Relaxed surfaces of CuPd2 (Immm)

Miller indices refer to the conventional cell with roughly a = 2.7 Å, b = 8.1 Å, c = 3.8 Å. A slab's termination, or an adsorbate's site, needn't be the most stable one. Unless it was free, the lattice is the bulk crystal's, which may come from another functional.

A (031) slab (7 Cu and 14 Pd atoms), relaxed in r2SCAN:
21
Lattice="2.7171 0 0 1.3586 6.9477 0 0 0 27.6026" pbc="T T F"
Pd 2.717 1.644 7.153
Pd 2.717 6.205 7.181
Cu 1.359 3.902 7.258
Cu 2.717 0.023 9.357
Pd 1.359 2.31 9.422
Pd 2.717 4.694 9.368
Pd 1.359 0.719 11.554
Cu 2.717 3.015 11.595
Pd 1.359 5.308 11.635
Pd 2.717 1.365 13.827
Pd 1.359 3.727 13.775
Cu 2.717 6.02 13.801
Cu 1.359 2.077 16.008
Pd 2.717 4.373 16.048
Pd 1.359 6.732 15.968
Pd 1.359 0.398 18.235
Pd 2.717 2.782 18.18
Cu 1.359 5.069 18.245
Cu 2.717 1.19 20.345
Pd 1.359 3.448 20.45
Pd 2.717 5.835 20.421

A (101) slab (7 Cu and 14 Pd atoms), relaxed in r2SCAN:
21
Lattice="4.6178 0 0 -2.3089 4.1112 0 0 0 27.4619" pbc="T T F"
Pd 2.307 1.342 7.128
Pd -0.002 2.769 7.128
Cu 4.586 0 7.225
Cu 3.003 0 9.331
Pd 0.709 1.338 9.346
Pd 3.018 2.774 9.346
Cu 1.419 0 11.534
Pd 3.727 1.33 11.537
Pd 1.418 2.781 11.537
Cu 4.439 0 13.731
Pd 2.13 1.329 13.731
Pd -0.178 2.782 13.731
Cu 2.842 0 15.928
Pd 0.534 1.33 15.925
Pd 2.843 2.781 15.925
Cu 1.258 0 18.131
Pd 3.552 1.338 18.116
Pd 1.243 2.774 18.116
Cu 4.293 0 20.236
Pd 1.954 1.342 20.334
Pd -0.355 2.769 20.334

A (011) slab (5 Cu and 10 Pd atoms), relaxed in r2SCAN with the first 7 atoms held:
15
Lattice="2.7171 0 0 1.3586 4.5152 0 0 0 30.1284" pbc="T T F"
Pd 2.717 4.077 11.639
Cu 2.717 1.544 12.789
Pd 1.359 3.526 13.939
Pd 1.359 1.105 15.039
Cu 2.717 3.088 16.189
Pd 2.717 0.555 17.339
Pd 1.359 2.649 18.439
Pd 1.359 0.454 7.253
Pd 2.717 2.553 8.187
Cu 1.359 4.494 9.423
Pd 1.359 1.986 10.512
Cu 1.359 0.099 19.633
Pd 2.717 2.106 20.702
Pd 1.359 4.149 21.945
Cu 1.359 1.655 22.804

A (031) slab (4 Cu and 8 Pd atoms), relaxed in RPBE:
12
Lattice="2.7692 0 0 1.3846 7.1071 0 0 0 21.096" pbc="T T F"
Pd 2.769 1.662 7.149
Cu 1.385 3.983 7.243
Pd 2.769 6.341 7.167
Cu 2.769 0.014 9.395
Pd 2.769 4.786 9.398
Pd 1.385 2.362 9.459
Pd 1.385 0.739 11.637
Cu 2.769 3.088 11.701
Pd 1.385 5.423 11.698
Pd 2.769 1.44 13.947
Pd 1.385 3.868 13.929
Cu 2.769 6.226 13.853

A (031) slab with O added as an adsorbate (12 Cu, 1 O and 24 Pd atoms), relaxed in RPBE with the first 18 atoms held:
37
Lattice="4.1539 7.1071 0 -4.1539 7.1071 0 0 0 21.096" pbc="T T F"
Pd 0 1.662 5.899
Pd -2.769 6.341 5.917
Pd 0 6.341 5.917
Pd 2.769 6.341 5.917
Pd -1.385 8.769 5.899
Pd 1.385 8.769 5.899
Cu -1.385 3.983 5.993
Cu 1.385 3.983 5.993
Cu 0 11.09 5.993
Cu 0 0.014 8.145
Pd -2.769 4.786 8.148
Pd 0 4.786 8.148
Pd 2.769 4.786 8.148
Cu -1.385 7.121 8.145
Cu 1.385 7.121 8.145
Pd -2.769 9.47 8.209
Pd 0 9.47 8.209
Pd 2.769 9.47 8.209
Cu -0.002 3.109 10.438
Pd -1.379 5.446 10.43
Pd -2.769 7.867 10.38
Pd -0.006 7.87 10.424
Pd 2.775 7.87 10.424
Cu -1.383 10.216 10.438
Cu 1.385 10.214 10.435
Pd -0.005 12.553 10.43
Pd 1.385 5.44 10.459
Cu -2.769 6.208 12.57
Cu 0.005 6.228 12.598
Cu 2.764 6.228 12.598
Pd -0.034 1.415 12.748
Pd -1.405 3.888 12.652
Pd 1.385 3.922 12.706
Pd -1.35 8.522 12.748
Pd 1.385 8.548 12.704
Pd 0.021 10.995 12.652
O -2.769 9.381 13.896

A (031) slab with O added as an adsorbate (12 Cu, 1 O and 24 Pd atoms), relaxed in RPBE with the first 18 atoms held:
37
Lattice="4.1539 7.1071 0 -4.1539 7.1071 0 0 0 21.096" pbc="T T F"
Pd 0 1.662 5.899
Pd -2.769 6.341 5.917
Pd 0 6.341 5.917
Pd 2.769 6.341 5.917
Pd -1.385 8.769 5.899
Pd 1.385 8.769 5.899
Cu -1.385 3.983 5.993
Cu 1.385 3.983 5.993
Cu 0 11.09 5.993
Cu 0 0.014 8.145
Pd -2.769 4.786 8.148
Pd 0 4.786 8.148
Pd 2.769 4.786 8.148
Cu -1.385 7.121 8.145
Cu 1.385 7.121 8.145
Pd -2.769 9.47 8.209
Pd 0 9.47 8.209
Pd 2.769 9.47 8.209
Cu -0.001 3.077 10.429
Pd 1.385 5.414 10.432
Pd -2.769 7.831 10.37
Pd 0.01 7.848 10.394
Pd 2.759 7.848 10.394
Cu -1.384 10.184 10.429
Cu 1.385 10.187 10.44
Pd -1.378 5.42 10.466
Pd -0.007 12.527 10.466
Pd -1.396 3.825 12.649
Pd 1.385 3.801 12.643
Cu -2.769 6.197 12.606
Pd 0.011 10.932 12.649
Pd 0.015 1.418 12.675
Cu -0.047 6.143 12.667
Cu 2.816 6.143 12.667
Pd -1.4 8.526 12.675
Pd 1.385 8.582 12.813
O 1.385 6.802 13.73

A (031) slab with OH added as an adsorbate (12 Cu, 1 H, 1 O and 24 Pd atoms), relaxed in RPBE with the first 18 atoms held:
38
Lattice="4.1539 7.1071 0 -4.1539 7.1071 0 0 0 21.096" pbc="T T F"
Pd 0 1.662 5.899
Pd -2.769 6.341 5.917
Pd 0 6.341 5.917
Pd 2.769 6.341 5.917
Pd -1.385 8.769 5.899
Pd 1.385 8.769 5.899
Cu -1.385 3.983 5.993
Cu 1.385 3.983 5.993
Cu 0 11.09 5.993
Cu 0 0.014 8.145
Pd -2.769 4.786 8.148
Pd 0 4.786 8.148
Pd 2.769 4.786 8.148
Cu -1.385 7.121 8.145
Cu 1.385 7.121 8.145
Pd -2.769 9.47 8.209
Pd 0 9.47 8.209
Pd 2.769 9.47 8.209
Cu 0.001 3.09 10.423
Pd -1.385 5.439 10.448
Pd -2.763 7.846 10.394
Pd -0.006 7.846 10.394
Pd 2.769 7.844 10.372
Cu -1.385 10.182 10.443
Cu 1.384 10.197 10.423
Pd 1.38 5.43 10.45
Pd 0.004 12.538 10.45
Pd -1.385 3.826 12.619
Pd 1.396 3.848 12.639
Cu 2.769 6.221 12.599
Pd -0.011 10.955 12.639
Pd -0.014 1.443 12.667
Cu -2.885 6.172 12.657
Cu 0.116 6.172 12.657
Pd 1.398 8.55 12.667
Pd -1.385 8.616 12.777
O -1.385 6.698 13.929
H -1.385 6.818 14.893

A (031) slab with OH added as an adsorbate (12 Cu, 1 H, 1 O and 24 Pd atoms), relaxed in RPBE with the first 18 atoms held:
38
Lattice="4.1539 7.1071 0 -4.1539 7.1071 0 0 0 21.096" pbc="T T F"
Pd 0 1.662 5.899
Pd -2.769 6.341 5.917
Pd 0 6.341 5.917
Pd 2.769 6.341 5.917
Pd -1.385 8.769 5.899
Pd 1.385 8.769 5.899
Cu -1.385 3.983 5.993
Cu 1.385 3.983 5.993
Cu 0 11.09 5.993
Cu 0 0.014 8.145
Pd -2.769 4.786 8.148
Pd 0 4.786 8.148
Pd 2.769 4.786 8.148
Cu -1.385 7.121 8.145
Cu 1.385 7.121 8.145
Pd -2.769 9.47 8.209
Pd 0 9.47 8.209
Pd 2.769 9.47 8.209
Pd -1.379 5.432 10.429
Pd -2.768 7.849 10.375
Pd 0.016 7.843 10.365
Pd 2.796 7.857 10.434
Cu 1.381 10.201 10.441
Pd 0 12.53 10.44
Cu 0.007 3.095 10.45
Pd 1.395 5.407 10.48
Cu -1.391 10.202 10.454
Pd -1.448 3.917 12.646
Cu -2.796 6.243 12.583
Cu 2.758 6.242 12.607
Cu -0.021 6.255 12.59
Pd -1.375 8.53 12.639
Pd 1.34 3.942 12.749
Pd 1.355 8.559 12.687
Pd -0.029 10.993 12.673
Pd -0.046 1.448 12.754
O 0.7 2.645 14.374
H -2.713 9.308 14.825

A (031) slab with OH added as an adsorbate (12 Cu, 1 H, 1 O and 24 Pd atoms), relaxed in RPBE with the first 18 atoms held:
38
Lattice="4.1539 7.1071 0 -4.1539 7.1071 0 0 0 21.096" pbc="T T F"
Pd 0 1.662 5.899
Pd -2.769 6.341 5.917
Pd 0 6.341 5.917
Pd 2.769 6.341 5.917
Pd -1.385 8.769 5.899
Pd 1.385 8.769 5.899
Cu -1.385 3.983 5.993
Cu 1.385 3.983 5.993
Cu 0 11.09 5.993
Cu 0 0.014 8.145
Pd -2.769 4.786 8.148
Pd 0 4.786 8.148
Pd 2.769 4.786 8.148
Cu -1.385 7.121 8.145
Cu 1.385 7.121 8.145
Pd -2.769 9.47 8.209
Pd 0 9.47 8.209
Pd 2.769 9.47 8.209
Cu -0.004 3.127 10.423
Pd -1.385 5.488 10.418
Pd 1.378 5.46 10.428
Pd 2.769 7.888 10.392
Cu -1.385 10.234 10.433
Cu 1.388 10.234 10.423
Pd 0.005 12.567 10.428
Pd -2.786 7.911 10.458
Pd 0.016 7.911 10.458
Pd -1.385 3.902 12.605
Pd 1.383 3.855 12.638
Cu -2.755 6.2 12.603
Cu -0.015 6.2 12.603
Cu 2.768 6.165 12.559
Pd 0 10.963 12.638
Pd -1.385 8.53 12.725
Pd 0.014 1.37 12.778
Pd 1.369 8.478 12.778
O 2.769 8.785 14.38
H 2.769 7.974 14.919

A (031) slab with OH added as an adsorbate (12 Cu, 1 H, 1 O and 24 Pd atoms), relaxed in RPBE with the first 18 atoms held:
38
Lattice="4.1539 7.1071 0 -4.1539 7.1071 0 0 0 21.096" pbc="T T F"
Pd 0 1.662 5.899
Pd -2.769 6.341 5.917
Pd 0 6.341 5.917
Pd 2.769 6.341 5.917
Pd -1.385 8.769 5.899
Pd 1.385 8.769 5.899
Cu -1.385 3.983 5.993
Cu 1.385 3.983 5.993
Cu 0 11.09 5.993
Cu 0 0.014 8.145
Pd -2.769 4.786 8.148
Pd 0 4.786 8.148
Pd 2.769 4.786 8.148
Cu -1.385 7.121 8.145
Cu 1.385 7.121 8.145
Pd -2.769 9.47 8.209
Pd 0 9.47 8.209
Pd 2.769 9.47 8.209
Cu -0.003 3.106 10.435
Pd -1.385 5.446 10.437
Pd 1.382 5.449 10.432
Pd -2.756 7.881 10.424
Pd -0.013 7.881 10.424
Pd 2.769 7.867 10.387
Cu -1.385 10.216 10.44
Cu 1.388 10.214 10.435
Pd 0.003 12.556 10.432
Pd -1.385 3.865 12.65
Pd 1.386 3.874 12.643
Cu -2.785 6.205 12.594
Cu 0.016 6.205 12.594
Cu 2.769 6.219 12.598
Pd -0.002 10.981 12.643
Pd -0.004 1.428 12.688
Pd 1.389 8.535 12.688
Pd -1.385 8.506 12.817
O -1.385 8.559 14.803
H -1.385 9.499 15.065

A (101) slab (4 Cu and 8 Pd atoms), relaxed in RPBE:
12
Lattice="4.7292 0 0 -2.3646 4.1765 0 0 0 21.0145" pbc="T T F"
Pd 2.354 1.368 7.13
Pd -0.01 2.809 7.13
Cu 4.695 0 7.222
Cu 3.091 0 9.381
Pd 0.741 1.363 9.392
Pd 3.105 2.813 9.392
Cu 1.503 0 11.633
Pd 3.853 1.363 11.622
Pd 1.488 2.813 11.622
Cu 4.628 0 13.793
Pd 2.24 1.368 13.884
Pd -0.125 2.809 13.884

A (101) slab with O added as an adsorbate (12 Cu, 1 O and 24 Pd atoms), relaxed in RPBE with the first 18 atoms held:
37
Lattice="-7.0938 4.1765 0 -7.0938 -4.1765 0 0 0 21.0145" pbc="T T F"
Pd -11.833 -1.368 5.88
Pd -7.104 -1.368 5.88
Pd -2.375 -1.368 5.88
Pd -11.833 1.368 5.88
Pd -7.104 1.368 5.88
Pd -2.375 1.368 5.88
Cu -9.493 0 5.972
Cu -4.764 0 5.972
Cu -0.034 0 5.972
Pd -6.353 -2.813 8.142
Pd -8.718 -1.363 8.142
Pd -3.989 -1.363 8.142
Cu -11.097 0 8.131
Cu -6.368 0 8.131
Cu -1.639 0 8.131
Pd -8.718 1.363 8.142
Pd -3.989 1.363 8.142
Pd -6.353 2.813 8.142
Pd -7.964 -2.802 10.394
Pd -10.333 -1.362 10.364
Pd -5.599 -1.361 10.385
Cu -12.687 0 10.373
Cu -7.953 0.001 10.381
Cu -3.236 0 10.407
Pd -10.333 1.363 10.364
Pd -5.599 1.363 10.385
Pd -7.964 2.803 10.394
Cu -9.568 0.001 12.518
Cu -0.096 0.001 12.545
Pd -4.829 -2.835 12.62
Pd -2.488 -1.362 12.63
Pd -2.489 1.363 12.63
Pd -4.828 2.838 12.619
Pd -7.229 -1.428 12.686
Cu -4.776 0 12.669
Pd -7.229 1.43 12.686
O -6.323 0.001 13.783

A (101) slab with O added as an adsorbate (12 Cu, 1 O and 24 Pd atoms), relaxed in RPBE with the first 18 atoms held:
37
Lattice="-7.0938 4.1765 0 -7.0938 -4.1765 0 0 0 21.0145" pbc="T T F"
Pd -11.833 -1.368 5.88
Pd -7.104 -1.368 5.88
Pd -2.375 -1.368 5.88
Pd -11.833 1.368 5.88
Pd -7.104 1.368 5.88
Pd -2.375 1.368 5.88
Cu -9.493 0 5.972
Cu -4.764 0 5.972
Cu -0.034 0 5.972
Pd -6.353 -2.813 8.142
Pd -8.718 -1.363 8.142
Pd -3.989 -1.363 8.142
Cu -11.097 0 8.131
Cu -6.368 0 8.131
Cu -1.639 0 8.131
Pd -8.718 1.363 8.142
Pd -3.989 1.363 8.142
Pd -6.353 2.813 8.142
Pd -7.982 -2.811 10.385
Pd -10.34 -1.371 10.387
Pd -5.614 -1.356 10.383
Cu -12.69 0 10.365
Cu -7.969 0 10.375
Cu -3.226 0 10.378
Pd -10.34 1.371 10.387
Pd -5.614 1.356 10.383
Pd -7.982 2.811 10.385
Cu -9.579 0 12.55
Cu -0.087 0 12.524
Pd -4.879 -2.831 12.617
Pd -7.249 -1.363 12.621
Cu -4.935 0 12.633
Pd -7.249 1.363 12.621
Pd -4.879 2.831 12.617
Pd -2.47 -1.406 12.724
Pd -2.47 1.406 12.724
O -3.451 0 13.798

A (101) slab with OH added as an adsorbate (12 Cu, 1 H, 1 O and 24 Pd atoms), relaxed in RPBE with the first 18 atoms held:
38
Lattice="-7.0938 4.1765 0 -7.0938 -4.1765 0 0 0 21.0145" pbc="T T F"
Pd -11.833 -1.368 5.88
Pd -7.104 -1.368 5.88
Pd -2.375 -1.368 5.88
Pd -11.833 1.368 5.88
Pd -7.104 1.368 5.88
Pd -2.375 1.368 5.88
Cu -9.493 0 5.972
Cu -4.764 0 5.972
Cu -0.034 0 5.972
Pd -6.353 -2.813 8.142
Pd -8.718 -1.363 8.142
Pd -3.989 -1.363 8.142
Cu -11.097 0 8.131
Cu -6.368 0 8.131
Cu -1.639 0 8.131
Pd -8.718 1.363 8.142
Pd -3.989 1.363 8.142
Pd -6.353 2.813 8.142
Pd -7.96 -2.811 10.37
Pd -10.314 -1.354 10.381
Pd -5.615 -1.376 10.407
Cu -12.676 -0.003 10.374
Cu -7.946 -0.001 10.394
Cu -3.222 -0.006 10.373
Pd -10.32 1.342 10.398
Pd -5.586 1.361 10.362
Pd -7.969 2.818 10.359
Cu -4.8 0.01 12.54
Cu -0.074 -0.001 12.524
Pd -4.842 -2.801 12.631
Pd -2.474 -1.371 12.625
Pd -2.481 1.312 12.601
Pd -7.168 1.418 12.6
Pd -4.83 2.821 12.613
Pd -7.16 -1.338 12.698
Cu -9.566 0.056 12.656
O -8.627 -0.766 14.206
H -8.229 -0.104 14.801

A (101) slab with OH added as an adsorbate (12 Cu, 1 H, 1 O and 24 Pd atoms), relaxed in RPBE with the first 18 atoms held:
38
Lattice="-7.0938 4.1765 0 -7.0938 -4.1765 0 0 0 21.0145" pbc="T T F"
Pd -11.833 -1.368 5.88
Pd -7.104 -1.368 5.88
Pd -2.375 -1.368 5.88
Pd -11.833 1.368 5.88
Pd -7.104 1.368 5.88
Pd -2.375 1.368 5.88
Cu -9.493 0 5.972
Cu -4.764 0 5.972
Cu -0.034 0 5.972
Pd -6.353 -2.813 8.142
Pd -8.718 -1.363 8.142
Pd -3.989 -1.363 8.142
Cu -11.097 0 8.131
Cu -6.368 0 8.131
Cu -1.639 0 8.131
Pd -8.718 1.363 8.142
Pd -3.989 1.363 8.142
Pd -6.353 2.813 8.142
Pd -7.973 -2.8 10.396
Pd -10.339 -1.36 10.361
Pd -5.602 -1.357 10.381
Cu -12.697 0 10.371
Cu -7.952 0 10.385
Cu -3.247 0 10.398
Pd -10.339 1.36 10.361
Pd -5.602 1.357 10.381
Pd -7.973 2.8 10.396
Cu -9.574 0 12.518
Cu -0.116 0 12.548
Pd -4.849 -2.829 12.606
Pd -2.522 -1.357 12.619
Cu -4.79 0 12.629
Pd -2.522 1.357 12.619
Pd -4.849 2.829 12.606
Pd -7.274 -1.454 12.656
Pd -7.274 1.454 12.656
O -6.295 0 14.004
H -6.383 0 14.97

A (101) slab with OH added as an adsorbate (12 Cu, 1 H, 1 O and 24 Pd atoms), relaxed in RPBE with the first 18 atoms held:
38
Lattice="-7.0938 4.1765 0 -7.0938 -4.1765 0 0 0 21.0145" pbc="T T F"
Pd -11.833 -1.368 5.88
Pd -7.104 -1.368 5.88
Pd -2.375 -1.368 5.88
Pd -11.833 1.368 5.88
Pd -7.104 1.368 5.88
Pd -2.375 1.368 5.88
Cu -9.493 0 5.972
Cu -4.764 0 5.972
Cu -0.034 0 5.972
Pd -6.353 -2.813 8.142
Pd -8.718 -1.363 8.142
Pd -3.989 -1.363 8.142
Cu -11.097 0 8.131
Cu -6.368 0 8.131
Cu -1.639 0 8.131
Pd -8.718 1.363 8.142
Pd -3.989 1.363 8.142
Pd -6.353 2.813 8.142
Pd -7.964 -2.81 10.376
Pd -10.325 -1.351 10.377
Pd -5.607 -1.369 10.381
Cu -12.684 0 10.37
Cu -7.948 0 10.395
Cu -3.221 0 10.365
Pd -10.325 1.351 10.377
Pd -5.607 1.369 10.381
Pd -7.964 2.81 10.376
Cu -4.8 0 12.525
Cu -0.089 0 12.535
Pd -4.845 -2.816 12.608
Pd -2.491 -1.345 12.61
Cu -9.628 0 12.619
Pd -2.491 1.345 12.61
Pd -4.845 2.816 12.608
Pd -7.164 -1.399 12.68
Pd -7.164 1.399 12.68
O -8.293 0 14.078
H -8.436 0 15.039

A (101) slab with OH added as an adsorbate (12 Cu, 1 H, 1 O and 24 Pd atoms), relaxed in RPBE with the first 18 atoms held:
38
Lattice="-7.0938 4.1765 0 -7.0938 -4.1765 0 0 0 21.0145" pbc="T T F"
Pd -11.833 -1.368 5.88
Pd -7.104 -1.368 5.88
Pd -2.375 -1.368 5.88
Pd -11.833 1.368 5.88
Pd -7.104 1.368 5.88
Pd -2.375 1.368 5.88
Cu -9.493 0 5.972
Cu -4.764 0 5.972
Cu -0.034 0 5.972
Pd -6.353 -2.813 8.142
Pd -8.718 -1.363 8.142
Pd -3.989 -1.363 8.142
Cu -11.097 0 8.131
Cu -6.368 0 8.131
Cu -1.639 0 8.131
Pd -8.718 1.363 8.142
Pd -3.989 1.363 8.142
Pd -6.353 2.813 8.142
Pd -7.971 -2.819 10.366
Pd -5.601 -1.366 10.366
Pd -10.317 -1.347 10.39
Cu -12.678 0 10.375
Cu -7.956 0 10.388
Cu -3.225 0 10.386
Pd -10.317 1.347 10.39
Pd -5.601 1.366 10.366
Pd -7.971 2.819 10.366
Cu -4.827 0 12.539
Cu -0.097 0 12.532
Pd -4.871 -2.797 12.613
Pd -7.199 -1.371 12.612
Pd -2.485 -1.352 12.629
Pd -7.199 1.371 12.612
Pd -2.485 1.352 12.629
Pd -4.871 2.797 12.613
Cu -9.569 0 12.652
O -9.526 0 14.515
H -8.624 0 14.883
